Relaxed structures: C2/m NbTe2(20-1) on P63/mmc Re(0001)

3 cells of NbTe2(20-1) on 16 of Re(0001), with [010] along [11-20]; the film is strained by −0.3% and −2.1% in the plane and +0.9% along its normal. The learned potential PET-MAD placed the film on the substrate, for up to three pairs of terminations. DFT then relaxed up to 6 Å on each side of the interface, with the rest of the substrate held and the rest of the film rigid, and the same atoms of each slab alone.

The interface (18 Nb, 96 Re and 36 Te atoms), relaxed in r2SCAN+rVV10:
150
Lattice="11.0039 0 0 -5.502 9.5297 0 0 0 38.4" pbc="T T F"
Re 0 1.589 7.131
Re 2.751 1.589 7.131
Re 5.502 1.589 7.131
Re 8.253 1.589 7.131
Re -1.376 3.972 7.131
Re 1.375 3.972 7.131
Re 4.126 3.972 7.131
Re 6.877 3.972 7.131
Re -2.751 6.354 7.131
Re 0 6.354 7.131
Re 2.751 6.354 7.131
Re 5.502 6.354 7.131
Re -4.127 8.736 7.131
Re -1.376 8.736 7.131
Re 1.375 8.736 7.131
Re 4.126 8.736 7.131
Re 1.375 0.795 9.249
Re 4.127 0.795 9.249
Re 6.878 0.795 9.249
Re 9.628 0.795 9.249
Re 0 3.177 9.249
Re 2.751 3.177 9.249
Re 5.502 3.177 9.249
Re 8.253 3.177 9.249
Re -1.376 5.56 9.249
Re 1.375 5.56 9.249
Re 4.127 5.56 9.249
Re 6.878 5.56 9.249
Re -2.751 7.942 9.249
Re 0 7.942 9.249
Re 2.751 7.942 9.249
Re 5.502 7.942 9.249
Re 0 1.588 11.511
Re 2.751 1.588 11.511
Re 5.502 1.588 11.511
Re 8.253 1.588 11.511
Re -1.375 3.971 11.511
Re 1.375 3.971 11.511
Re 4.126 3.971 11.511
Re 6.878 3.971 11.511
Re -2.751 6.353 11.511
Re 0 6.353 11.511
Re 2.751 6.353 11.511
Re 5.502 6.353 11.511
Re -4.127 8.736 11.511
Re -1.375 8.736 11.511
Re 1.375 8.736 11.511
Re 4.127 8.736 11.511
Re 1.377 0.787 13.666
Re 4.125 0.788 13.662
Re 6.878 0.791 13.656
Re 9.631 0.789 13.661
Re 0.002 3.171 13.659
Re 2.75 3.172 13.658
Re 5.502 3.173 13.656
Re 8.254 3.173 13.655
Re -1.378 5.558 13.664
Re 1.375 5.554 13.66
Re 4.129 5.556 13.663
Re 6.878 5.558 13.659
Re -2.751 7.941 13.662
Re -0.002 7.939 13.658
Re 2.753 7.939 13.657
Re 5.505 7.941 13.661
Re 6.878 3.967 15.949
Re 0.002 1.567 15.999
Re 2.751 1.567 16
Re 5.496 1.572 15.969
Re 8.259 1.572 15.969
Re -1.374 3.957 15.98
Re 1.377 3.95 16.02
Re 4.129 3.959 15.98
Re -2.755 6.35 15.966
Re 0.003 6.343 15.991
Re 2.753 6.345 15.991
Re 5.508 6.35 15.965
Re -4.126 8.702 15.991
Re -1.384 8.71 15.99
Re 1.375 8.713 15.969
Re 4.134 8.712 15.989
Re 6.88 0.761 18.016
Re 5.511 3.14 18.045
Re 8.249 3.143 18.041
Re -1.375 5.549 18.043
Re 4.126 5.548 18.044
Re 1.376 0.764 18.071
Re 4.145 0.774 18.072
Re 9.615 0.773 18.07
Re 0.003 3.161 18.109
Re 2.752 3.161 18.112
Re 1.376 5.544 18.089
Re 6.877 5.534 18.061
Re -2.723 7.944 18.132
Re 0.03 7.946 18.077
Re 2.724 7.945 18.083
Re 5.476 7.944 18.13
Te 1.391 2.022 20.496
Te 5.043 2.082 20.542
Te 8.747 2.07 20.534
Te -0.433 5.072 20.532
Te 3.224 5.075 20.542
Te 6.895 5.133 20.703
Te 1.395 8.259 20.824
Te -2.321 8.24 20.93
Te 5.119 8.236 20.928
Nb 1.4 5.74 22.443
Nb 5.029 0.279 22.518
Nb 8.751 0.271 22.515
Nb -0.365 3.004 22.495
Nb 3.152 3.001 22.499
Nb 6.908 2.95 22.522
Nb -2.187 5.75 22.523
Nb 4.982 5.753 22.532
Nb 1.397 0.271 22.557
Te -4.104 7.267 23.975
Te -0.404 7.312 23.966
Te 3.189 7.308 23.976
Te 6.896 0.893 24.444
Te -2.254 3.918 24.447
Te 5.056 3.914 24.445
Te -0.446 0.933 24.471
Te 3.23 0.935 24.48
Te 1.396 3.979 24.458
Te -0.434 4.958 27.349
Te 3.234 4.958 27.349
Te 6.902 4.958 27.349
Te -2.267 7.963 27.285
Te 1.401 7.963 27.285
Te 5.069 7.963 27.285
Te 1.397 1.657 27.844
Te 5.065 1.657 27.844
Te 8.733 1.657 27.844
Nb -4.102 8.616 29.204
Nb -0.434 8.616 29.204
Nb 3.234 8.616 29.204
Nb -0.435 3.198 29.348
Nb 3.233 3.198 29.348
Nb 6.901 3.198 29.348
Nb -2.27 5.903 29.287
Nb 1.397 5.903 29.287
Nb 5.066 5.903 29.287
Te 3.237 0.617 30.758
Te 6.905 0.617 30.758
Te 10.573 0.617 30.758
Te -0.435 6.886 31.229
Te 3.233 6.886 31.229
Te 6.901 6.886 31.229
Te 1.398 3.834 31.278
Te 5.066 3.834 31.278
Te 8.734 3.834 31.278

The strained slab of C2/m NbTe2(20-1) alone (18 Nb and 36 Te atoms), relaxed in r2SCAN+rVV10:
54
Lattice="11.0039 0 0 -5.502 9.5297 0 0 0 24" pbc="T T F"
Te 5.085 1.962 6.638
Te 8.69 1.963 6.639
Te -0.488 5.021 6.598
Te 3.24 5.024 6.599
Te 6.877 5.027 6.599
Te 1.386 2.006 6.727
Te -2.288 8.264 7.164
Te 1.387 8.252 7.156
Te 5.063 8.264 7.162
Nb 1.374 5.69 8.525
Nb -0.598 2.981 8.622
Nb 3.36 2.976 8.621
Nb 6.878 2.984 8.63
Nb -2.309 5.711 8.564
Nb 5.056 5.713 8.566
Nb 1.381 0.267 8.732
Nb 5.058 0.253 8.711
Nb 8.704 0.251 8.708
Te -4.12 7.245 10.083
Te -0.444 7.228 10.066
Te 3.204 7.227 10.069
Te 1.384 3.914 10.48
Te -0.47 0.943 10.637
Te 3.241 0.946 10.641
Te 6.888 0.942 10.644
Te 5.073 3.962 10.582
Te 8.7 3.962 10.58
Te -0.429 5.033 13.439
Te 3.238 5.033 13.439
Te 6.906 5.033 13.439
Te -2.262 8.037 13.375
Te 1.406 8.037 13.375
Te 5.074 8.037 13.375
Te 1.401 1.731 13.934
Te 5.069 1.731 13.934
Te 8.737 1.731 13.934
Nb -4.098 8.691 15.293
Nb -0.43 8.691 15.293
Nb 3.238 8.691 15.293
Nb -0.431 3.272 15.438
Nb 3.237 3.272 15.438
Nb 6.905 3.272 15.438
Nb -2.266 5.978 15.376
Nb 1.402 5.978 15.376
Nb 5.07 5.978 15.376
Te 3.241 0.692 16.848
Te 6.909 0.692 16.848
Te 10.577 0.692 16.848
Te -0.431 6.96 17.319
Te 3.237 6.96 17.319
Te 6.905 6.96 17.319
Te 1.403 3.909 17.368
Te 5.071 3.909 17.368
Te 8.739 3.909 17.368
